Relaxed structures from a DFT study of Al(CH3CH(CH3)O) adsorbed on Al-terminated γ-TiAl(110)

They can include metastable forms and reference structures, such as a clean host or a free molecule. Learned potentials proposed many of the starting structures, and made any amorphous part.

A slab (Al49C3H7OTi36), relaxed in rev-vdW-DF2 with the first 48 atoms held:
96
Lattice="12.1905 0 0 -4.0635 11.2331 0 0 0 27.5" pbc="T T F"
Al 0 1.404 6
Al 4.064 1.404 6
Al 8.127 1.404 6
Al 0 4.212 6
Al 4.064 4.212 6
Al 8.127 4.212 6
Al 0 7.021 6
Al 4.064 7.021 6
Al 8.127 7.021 6
Al 0 9.829 6
Al 4.064 9.829 6
Al 8.127 9.829 6
Ti 2.032 0 7.404
Ti 6.095 0 7.404
Ti 10.159 0 7.404
Ti 2.032 2.808 7.404
Ti 6.095 2.808 7.404
Ti 10.159 2.808 7.404
Ti -2.032 5.617 7.404
Ti 2.032 5.617 7.404
Ti 6.095 5.617 7.404
Ti -2.032 8.425 7.404
Ti 2.032 8.425 7.404
Ti 6.095 8.425 7.404
Al 0 1.404 8.808
Al 4.064 1.404 8.808
Al 8.127 1.404 8.808
Al 0 4.212 8.808
Al 4.064 4.212 8.808
Al 8.127 4.212 8.808
Al 0 7.021 8.808
Al 4.064 7.021 8.808
Al 8.127 7.021 8.808
Al 0 9.829 8.808
Al 4.064 9.829 8.808
Al 8.127 9.829 8.808
Ti 2.032 0 10.212
Ti 6.095 0 10.212
Ti 10.159 0 10.212
Ti 2.032 2.808 10.212
Ti 6.095 2.808 10.212
Ti 10.159 2.808 10.212
Ti -2.032 5.617 10.212
Ti 2.032 5.617 10.212
Ti 6.095 5.617 10.212
Ti -2.032 8.425 10.212
Ti 2.032 8.425 10.212
Ti 6.095 8.425 10.212
Al 0.005 1.418 11.643
Al 4.064 1.409 11.643
Al 8.122 1.384 11.628
Al -0.005 4.214 11.636
Al 4.071 4.215 11.639
Al 8.125 4.198 11.611
Al -0.007 7.017 11.636
Al 4.068 7.018 11.64
Al 8.129 7.036 11.612
Al -0.001 9.824 11.642
Al 4.059 9.814 11.642
Al 8.132 9.848 11.63
Ti 6.128 2.793 13.035
Ti 10.114 2.797 13.037
Ti 2.031 5.615 13.021
Ti 6.171 5.619 13.015
Ti 10.082 5.615 13.014
Ti -2.06 8.438 13.037
Ti 6.136 8.433 13.041
Ti 6.094 11.232 13.045
Ti 2.037 0.03 13.057
Ti 2.044 2.845 13.09
Ti 2.019 8.387 13.085
Ti 2.028 11.202 13.055
Al -0.124 4.213 14.338
Al -0.121 7.01 14.346
Al -0.017 1.426 14.366
Al 4.089 1.413 14.375
Al 8.121 1.377 14.366
Al 4.196 4.217 14.354
Al 8.123 4.199 14.363
Al 4.182 7.014 14.353
Al 8.132 7.034 14.364
Al -0.021 9.818 14.375
Al 4.078 9.805 14.367
Al 8.133 9.854 14.366
Al 2.034 5.584 15.568
O 2.103 5.553 17.269
H -0.442 4.524 17.433
H -0.165 7.055 17.582
H 0.77 3.454 18.197
C 0.23 4.407 18.301
C 1.209 5.574 18.376
C 0.494 6.918 18.457
H 1.222 7.742 18.475
H -0.395 4.358 19.205
H 1.837 5.451 19.279
H -0.128 6.979 19.363

A slab (Al49C3H7OTi36), relaxed in rev-vdW-DF2 with the first 48 atoms held:
96
Lattice="12.1905 0 0 -4.0635 11.2331 0 0 0 27.5" pbc="T T F"
Al 0 1.404 6
Al 4.064 1.404 6
Al 8.127 1.404 6
Al 0 4.212 6
Al 4.064 4.212 6
Al 8.127 4.212 6
Al 0 7.021 6
Al 4.064 7.021 6
Al 8.127 7.021 6
Al 0 9.829 6
Al 4.064 9.829 6
Al 8.127 9.829 6
Ti 2.032 0 7.404
Ti 6.095 0 7.404
Ti 10.159 0 7.404
Ti 2.032 2.808 7.404
Ti 6.095 2.808 7.404
Ti 10.159 2.808 7.404
Ti -2.032 5.617 7.404
Ti 2.032 5.617 7.404
Ti 6.095 5.617 7.404
Ti -2.032 8.425 7.404
Ti 2.032 8.425 7.404
Ti 6.095 8.425 7.404
Al 0 1.404 8.808
Al 4.064 1.404 8.808
Al 8.127 1.404 8.808
Al 0 4.212 8.808
Al 4.064 4.212 8.808
Al 8.127 4.212 8.808
Al 0 7.021 8.808
Al 4.064 7.021 8.808
Al 8.127 7.021 8.808
Al 0 9.829 8.808
Al 4.064 9.829 8.808
Al 8.127 9.829 8.808
Ti 2.032 0 10.212
Ti 6.095 0 10.212
Ti 10.159 0 10.212
Ti 2.032 2.808 10.212
Ti 6.095 2.808 10.212
Ti 10.159 2.808 10.212
Ti -2.032 5.617 10.212
Ti 2.032 5.617 10.212
Ti 6.095 5.617 10.212
Ti -2.032 8.425 10.212
Ti 2.032 8.425 10.212
Ti 6.095 8.425 10.212
Al -0.005 1.39 11.642
Al 4.069 1.424 11.629
Al 8.126 1.399 11.642
Al -0.005 4.193 11.63
Al 4.068 4.227 11.642
Al 8.128 4.217 11.643
Al -0.002 7.006 11.612
Al 4.059 7.022 11.64
Al 8.134 7.024 11.636
Al 0.003 9.844 11.611
Al 4.056 9.826 11.637
Al 8.132 9.827 11.637
Ti 2.076 0.01 13.038
Ti 6.064 0.015 13.035
Ti 2.032 2.809 13.045
Ti -2.001 5.603 13.036
Ti 1.99 5.607 13.04
Ti -1.954 8.427 13.014
Ti 1.957 8.423 13.014
Ti 6.094 8.425 13.022
Ti 6.1 2.839 13.055
Ti 10.154 2.777 13.056
Ti 6.109 5.653 13.088
Ti 6.081 11.196 13.087
Al 8.251 7.029 14.345
Al 8.248 9.826 14.34
Al 0.016 1.381 14.365
Al 4.07 1.431 14.366
Al 8.103 1.395 14.375
Al -0.007 4.186 14.367
Al 4.048 4.235 14.367
Al 8.15 4.223 14.376
Al -0.005 7.007 14.364
Al 3.942 7.025 14.353
Al 0.005 9.843 14.363
Al 3.934 9.824 14.352
Al 6.093 8.441 15.569
O 6.021 8.431 17.269
H 8.752 8.262 17.478
H 7.681 10.587 17.513
H 7.934 6.904 18.303
C 8.143 7.982 18.355
C 6.844 8.78 18.376
C 7.093 10.284 18.398
H 6.141 10.834 18.382
H 8.741 8.178 19.258
H 6.273 8.502 19.283
H 7.654 10.579 19.297

A slab (Al49C3H7OTi36), relaxed in rev-vdW-DF2 with the first 48 atoms held:
96
Lattice="12.1905 0 0 -4.0635 11.2331 0 0 0 27.5" pbc="T T F"
Al 0 1.404 6
Al 4.064 1.404 6
Al 8.127 1.404 6
Al 0 4.212 6
Al 4.064 4.212 6
Al 8.127 4.212 6
Al 0 7.021 6
Al 4.064 7.021 6
Al 8.127 7.021 6
Al 0 9.829 6
Al 4.064 9.829 6
Al 8.127 9.829 6
Ti 2.032 0 7.404
Ti 6.095 0 7.404
Ti 10.159 0 7.404
Ti 2.032 2.808 7.404
Ti 6.095 2.808 7.404
Ti 10.159 2.808 7.404
Ti -2.032 5.617 7.404
Ti 2.032 5.617 7.404
Ti 6.095 5.617 7.404
Ti -2.032 8.425 7.404
Ti 2.032 8.425 7.404
Ti 6.095 8.425 7.404
Al 0 1.404 8.808
Al 4.064 1.404 8.808
Al 8.127 1.404 8.808
Al 0 4.212 8.808
Al 4.064 4.212 8.808
Al 8.127 4.212 8.808
Al 0 7.021 8.808
Al 4.064 7.021 8.808
Al 8.127 7.021 8.808
Al 0 9.829 8.808
Al 4.064 9.829 8.808
Al 8.127 9.829 8.808
Ti 2.032 0 10.212
Ti 6.095 0 10.212
Ti 10.159 0 10.212
Ti 2.032 2.808 10.212
Ti 6.095 2.808 10.212
Ti 10.159 2.808 10.212
Ti -2.032 5.617 10.212
Ti 2.032 5.617 10.212
Ti 6.095 5.617 10.212
Ti -2.032 8.425 10.212
Ti 2.032 8.425 10.212
Ti 6.095 8.425 10.212
Al 0.005 1.419 11.642
Al 4.064 1.409 11.642
Al 8.122 1.385 11.629
Al -0.005 4.215 11.638
Al 4.071 4.215 11.638
Al 8.124 4.197 11.611
Al -0.007 7.017 11.636
Al 4.068 7.019 11.64
Al 8.129 7.035 11.611
Al -0.001 9.824 11.643
Al 4.059 9.815 11.642
Al 8.132 9.848 11.629
Ti 10.159 0 13.045
Ti 6.126 2.793 13.036
Ti 10.115 2.798 13.039
Ti 2.033 5.617 13.021
Ti 6.17 5.618 13.014
Ti 10.081 5.614 13.014
Ti -2.063 8.438 13.035
Ti 6.138 8.435 13.04
Ti 2.037 0.03 13.056
Ti 2.046 2.846 13.087
Ti 2.019 8.388 13.088
Ti 2.027 11.202 13.056
Al -0.119 4.217 14.341
Al -0.125 7.012 14.344
Al -0.015 1.428 14.366
Al 4.087 1.414 14.375
Al 8.12 1.378 14.366
Al 4.192 4.219 14.354
Al 8.122 4.198 14.363
Al 4.187 7.017 14.352
Al 8.131 7.034 14.364
Al -0.024 9.818 14.375
Al 4.08 9.807 14.367
Al 8.134 9.855 14.366
Al 2.034 5.613 15.569
O 2.11 5.62 17.269
H -0.01 3.909 17.535
H -0.51 6.411 17.483
H 0.604 7.552 18.292
H 1.441 3.314 18.39
C 0.642 4.07 18.411
C 1.232 5.475 18.379
C 0.152 6.551 18.356
H 0.037 3.916 19.316
H 1.855 5.618 19.283
H -0.47 6.505 19.262

A slab (Al49C3H7OTi36), relaxed in rev-vdW-DF2 with the first 48 atoms held:
96
Lattice="12.1905 0 0 -4.0635 11.2331 0 0 0 27.5" pbc="T T F"
Al 0 1.404 6
Al 4.064 1.404 6
Al 8.127 1.404 6
Al 0 4.212 6
Al 4.064 4.212 6
Al 8.127 4.212 6
Al 0 7.021 6
Al 4.064 7.021 6
Al 8.127 7.021 6
Al 0 9.829 6
Al 4.064 9.829 6
Al 8.127 9.829 6
Ti 2.032 0 7.404
Ti 6.095 0 7.404
Ti 10.159 0 7.404
Ti 2.032 2.808 7.404
Ti 6.095 2.808 7.404
Ti 10.159 2.808 7.404
Ti -2.032 5.617 7.404
Ti 2.032 5.617 7.404
Ti 6.095 5.617 7.404
Ti -2.032 8.425 7.404
Ti 2.032 8.425 7.404
Ti 6.095 8.425 7.404
Al 0 1.404 8.808
Al 4.064 1.404 8.808
Al 8.127 1.404 8.808
Al 0 4.212 8.808
Al 4.064 4.212 8.808
Al 8.127 4.212 8.808
Al 0 7.021 8.808
Al 4.064 7.021 8.808
Al 8.127 7.021 8.808
Al 0 9.829 8.808
Al 4.064 9.829 8.808
Al 8.127 9.829 8.808
Ti 2.032 0 10.212
Ti 6.095 0 10.212
Ti 10.159 0 10.212
Ti 2.032 2.808 10.212
Ti 6.095 2.808 10.212
Ti 10.159 2.808 10.212
Ti -2.032 5.617 10.212
Ti 2.032 5.617 10.212
Ti 6.095 5.617 10.212
Ti -2.032 8.425 10.212
Ti 2.032 8.425 10.212
Ti 6.095 8.425 10.212
Al -0.007 1.4 11.636
Al 4.069 1.403 11.639
Al 8.129 1.419 11.611
Al 0 4.207 11.642
Al 4.059 4.198 11.642
Al 8.132 4.232 11.629
Al 0.001 7.025 11.642
Al 4.058 7.001 11.63
Al 8.132 7.036 11.642
Al 0.008 9.832 11.638
Al 4.061 9.814 11.612
Al 8.123 9.831 11.638
Ti 2.034 0 13.021
Ti 6.17 0.002 13.014
Ti 6.139 2.819 13.038
Ti 10.127 2.822 13.035
Ti 6.096 5.617 13.045
Ti 2.062 8.41 13.036
Ti 6.052 8.416 13.039
Ti 6.018 11.231 13.014
Ti 2.02 2.771 13.087
Ti -2.027 5.647 13.056
Ti 2.027 5.586 13.056
Ti -2.018 8.462 13.087
Al -0.125 1.397 14.344
Al 4.188 1.402 14.35
Al 8.009 9.834 14.343
Al 8.131 1.418 14.363
Al -0.023 4.202 14.374
Al 4.08 4.19 14.367
Al 8.133 4.239 14.366
Al 0.024 7.03 14.375
Al 4.057 6.995 14.366
Al 8.112 7.045 14.367
Al 0.128 9.837 14.355
Al 4.058 9.815 14.364
Al 2.036 0.012 15.568
O 2.127 0.003 17.268
H 0.193 1.915 17.545
H 7.574 10.703 17.513
H 8.58 9.465 18.321
C 1.281 0.237 18.387
C 0.833 1.694 18.417
H 1.702 2.367 18.386
C 8.228 10.505 18.381
H 1.896 0.037 19.285
H 0.253 1.911 19.327
H 7.622 10.617 19.293

A slab (Al49C3H7OTi36), relaxed in rev-vdW-DF2 with the first 48 atoms held:
96
Lattice="12.1905 0 0 -4.0635 11.2331 0 0 0 27.5" pbc="T T F"
Al 0 1.404 6
Al 4.064 1.404 6
Al 8.127 1.404 6
Al 0 4.212 6
Al 4.064 4.212 6
Al 8.127 4.212 6
Al 0 7.021 6
Al 4.064 7.021 6
Al 8.127 7.021 6
Al 0 9.829 6
Al 4.064 9.829 6
Al 8.127 9.829 6
Ti 2.032 0 7.404
Ti 6.095 0 7.404
Ti 10.159 0 7.404
Ti 2.032 2.808 7.404
Ti 6.095 2.808 7.404
Ti 10.159 2.808 7.404
Ti -2.032 5.617 7.404
Ti 2.032 5.617 7.404
Ti 6.095 5.617 7.404
Ti -2.032 8.425 7.404
Ti 2.032 8.425 7.404
Ti 6.095 8.425 7.404
Al 0 1.404 8.808
Al 4.064 1.404 8.808
Al 8.127 1.404 8.808
Al 0 4.212 8.808
Al 4.064 4.212 8.808
Al 8.127 4.212 8.808
Al 0 7.021 8.808
Al 4.064 7.021 8.808
Al 8.127 7.021 8.808
Al 0 9.829 8.808
Al 4.064 9.829 8.808
Al 8.127 9.829 8.808
Ti 2.032 0 10.212
Ti 6.095 0 10.212
Ti 10.159 0 10.212
Ti 2.032 2.808 10.212
Ti 6.095 2.808 10.212
Ti 10.159 2.808 10.212
Ti -2.032 5.617 10.212
Ti 2.032 5.617 10.212
Ti 6.095 5.617 10.212
Ti -2.032 8.425 10.212
Ti 2.032 8.425 10.212
Ti 6.095 8.425 10.212
Al 0.002 1.418 11.611
Al 4.055 1.401 11.637
Al 8.132 1.403 11.637
Al 0.005 4.233 11.628
Al 4.063 4.208 11.643
Al 8.122 4.198 11.642
Al 0.005 7.036 11.642
Al 4.064 7.025 11.643
Al 8.122 7.001 11.63
Al -0.004 9.831 11.641
Al 4.071 9.832 11.638
Al 8.125 9.814 11.612
Ti 6.095 0.001 13.024
Ti 10.235 0.002 13.013
Ti 1.999 2.824 13.034
Ti 10.205 2.819 13.036
Ti -2.031 5.617 13.045
Ti -2.073 8.416 13.041
Ti 6.125 8.411 13.037
Ti -2.107 11.231 13.015
Ti 6.081 2.77 13.089
Ti 2.036 5.648 13.055
Ti 6.09 5.585 13.057
Ti 2.045 8.462 13.089
Al 3.932 1.4 14.347
Al 8.252 1.403 14.339
Al 0.004 1.418 14.363
Al 0.006 4.239 14.366
Al 4.038 4.203 14.374
Al 8.145 4.189 14.366
Al -0.016 7.044 14.368
Al 4.087 7.031 14.376
Al 8.121 6.995 14.367
Al -0.121 9.836 14.353
Al 4.189 9.839 14.35
Al 8.122 9.816 14.363
Al 6.095 0.03 15.568
O 6.064 0.014 17.27
H 6.231 2.734 17.353
H 8.42 1.405 17.465
H 4.797 2.141 18.238
C 6.521 0.826 18.346
C 5.894 2.214 18.266
C 8.045 0.884 18.363
H 4.407 11.103 18.378
H 6.18 2.827 19.135
H 8.408 1.43 19.247
H 6.176 0.331 19.273
